Relaxed crystal structures

LiClO2 (P42/ncm), relaxed in r2SCAN+rVV10:
{"group": "P4_2/ncm", "origin": 2, "cell": {"a": 4.736, "c": 9.744}, "sites": [["Li", "4b", 0.75, 0.25, 0.75], ["Cl", "4e", 0.25, 0.25, 0.4376], ["O", "8i", 0.4426, 0.4426, 0.3436]]}

LiBO2 (I-42d), relaxed in r2SCAN+rVV10:
{"group": "I-42d", "cell": {"a": 4.17, "c": 6.517}, "sites": [["B", "4a", 0, 0, 0], ["Li", "4b", 0, 0, 0.5], ["O", "8d", 0.1599, 0.25, 0.125]]}

MgZnO2 (P4/mmm), relaxed in r2SCAN+rVV10:
{"group": "P4/mmm", "cell": {"a": 2.991, "c": 4.224}, "sites": [["Zn", "1a", 0, 0, 0], ["Mg", "1d", 0.5, 0.5, 0.5], ["O", "1c", 0.5, 0.5, 0], ["O", "1b", 0, 0, 0.5]]}

MgZnO2 (P3121), relaxed in r2SCAN+rVV10:
{"group": "P3_121", "cell": {"a": 5.976, "c": 7.325}, "sites": [["Zn", "3a", 0.3331, 0, "1/3"], ["Zn", "3a", 0.8336, 0, "1/3"], ["Mg", "6c", 0.3329, 0.4991, 0.3303], ["O", "3b", 0.3387, 0, "5/6"], ["O", "3b", 0.8293, 0, "5/6"], ["O", "6c", 0.3347, 0.5033, 0.831]]}
